Relaxed crystal structures

Pd2Ge (I4/mmm), relaxed in r2SCAN:
{"group": "I4/mmm", "cell": {"a": 3.997, "c": 6.173}, "sites": [["Pd", "4d", 0, 0.5, 0.25], ["Ge", "2a", 0, 0, 0]]}

Pt2Sn (I4/mmm), relaxed in r2SCAN:
{"group": "I4/mmm", "cell": {"a": 3.961, "c": 7.372}, "sites": [["Pt", "4d", 0, 0.5, 0.25], ["Sn", "2a", 0, 0, 0]]}
